Relaxed structures: Ti6Ga2C

One point defect at a time was put into Ti6Ga2C: Ti vacancy (12-fold site); C interstitial. The perfect cell has 36 atoms. Its lattice was held, and the atoms relaxed.

Ti6Ga2C (P4/mmm), relaxed in r2SCAN+D3(BJ)-ATM:
{"group": "P4/mmm", "cell": {"a": 4.113, "c": 7.943}, "sites": [["C", "1a", 0, 0, 0], ["Ga", "2h", 0.5, 0.5, 0.2516], ["Ti", "2e", 0, 0.5, 0.5], ["Ti", "2f", 0, 0.5, 0], ["Ti", "2g", 0, 0, 0.2653]]}

A neutral Ti vacancy (12-fold site) in Ti6Ga2C (P4/mmm), 36-atom cell, relaxed in r2SCAN:
{"group": "Immm", "cell": {"a": 8.254, "b": 8.254, "c": 15.957}, "sites": [["C", "8m", 0.2492, 0.5, 0.253], ["Ga", "8l", 0, 0.2521, 0.3773], ["Ga", "8l", 0, 0.2558, 0.1268], ["Ti", "2b", 0, 0.5, 0.5], ["Ti", "2c", 0, 0, 0.5], ["Ti", "2d", 0, 0.5, 0], ["Ti", "4i", 0, 0, 0.2542], ["Ti", "4j", 0, 0.5, 0.2559], ["Ti", "8k", 0.25, 0.25, 0.25], ["Ti", "8m", 0.2251, 0, 0.1165], ["Ti", "8m", 0.2443, 0.5, 0.1189], ["Ti", "8n", 0.248, 0.2483, 0.5]]}

A neutral Ti vacancy (12-fold site) in Ti6Ga2C (P4/mmm), 36-atom cell, relaxed in PBEsol:
{"group": "Immm", "cell": {"a": 8.196, "b": 8.196, "c": 15.79}, "sites": [["C", "8m", 0.2492, 0.5, 0.2531], ["Ga", "8l", 0, 0.2526, 0.3771], ["Ga", "8l", 0, 0.2556, 0.1272], ["Ti", "2b", 0, 0.5, 0.5], ["Ti", "2c", 0, 0, 0.5], ["Ti", "2d", 0, 0.5, 0], ["Ti", "4i", 0, 0, 0.2542], ["Ti", "4j", 0, 0.5, 0.2563], ["Ti", "8k", 0.25, 0.25, 0.25], ["Ti", "8m", 0.2249, 0, 0.1159], ["Ti", "8m", 0.2445, 0.5, 0.119], ["Ti", "8n", 0.2493, 0.2489, 0.5]]}

A neutral Ti vacancy (12-fold site) in Ti6Ga2C (P4/mmm), 36-atom cell, relaxed in r2SCAN+D3(BJ)-ATM:
{"group": "Immm", "cell": {"a": 8.226, "b": 8.226, "c": 15.885}, "sites": [["C", "8m", 0.2491, 0.5, 0.2531], ["Ga", "8l", 0, 0.2523, 0.3773], ["Ga", "8l", 0, 0.2558, 0.1268], ["Ti", "2b", 0, 0.5, 0.5], ["Ti", "2c", 0, 0, 0.5], ["Ti", "2d", 0, 0.5, 0], ["Ti", "4i", 0, 0, 0.2543], ["Ti", "4j", 0, 0.5, 0.2561], ["Ti", "8k", 0.25, 0.25, 0.25], ["Ti", "8m", 0.2244, 0, 0.1161], ["Ti", "8m", 0.2444, 0.5, 0.1187], ["Ti", "8n", 0.2484, 0.2487, 0.5]]}

A neutral C interstitial in Ti6Ga2C (P4/mmm), 36-atom cell, relaxed in r2SCAN:
{"group": "I4/mmm", "cell": {"a": 8.254, "c": 15.957}, "sites": [["C", "2a", 0, 0, 0], ["C", "8h", 0.2488, 0.2488, 0.5], ["Ga", "4e", 0, 0, 0.135], ["Ga", "4e", 0, 0, 0.3714], ["Ga", "8g", 0, 0.5, 0.1238], ["Ti", "8i", 0, 0.2456, 0], ["Ti", "8j", 0, 0.247, 0.5], ["Ti", "16m", 0.2443, 0.2443, 0.3669], ["Ti", "16n", 0, 0.263, 0.2486]]}

A neutral C interstitial in Ti6Ga2C (P4/mmm), 36-atom cell, relaxed in PBEsol:
{"group": "I4/mmm", "cell": {"a": 8.196, "c": 15.79}, "sites": [["C", "2a", 0, 0, 0], ["C", "8h", 0.249, 0.249, 0.5], ["Ga", "4e", 0, 0, 0.1352], ["Ga", "4e", 0, 0, 0.3712], ["Ga", "8g", 0, 0.5, 0.1227], ["Ti", "8i", 0, 0.246, 0], ["Ti", "8j", 0, 0.2461, 0.5], ["Ti", "16m", 0.2452, 0.2452, 0.3666], ["Ti", "16n", 0, 0.2638, 0.2489]]}

A neutral C interstitial in Ti6Ga2C (P4/mmm), 36-atom cell, relaxed in r2SCAN+D3(BJ)-ATM:
{"group": "I4/mmm", "cell": {"a": 8.226, "c": 15.885}, "sites": [["C", "2b", 0, 0, 0.5], ["C", "8h", 0.2489, 0.2489, 0], ["Ga", "4e", 0, 0, 0.1287], ["Ga", "4e", 0, 0, 0.365], ["Ga", "8g", 0, 0.5, 0.1237], ["Ti", "8i", 0, 0.2468, 0], ["Ti", "8j", 0, 0.246, 0.5], ["Ti", "16m", 0.2444, 0.2444, 0.1333], ["Ti", "16n", 0, 0.2629, 0.2514]]}
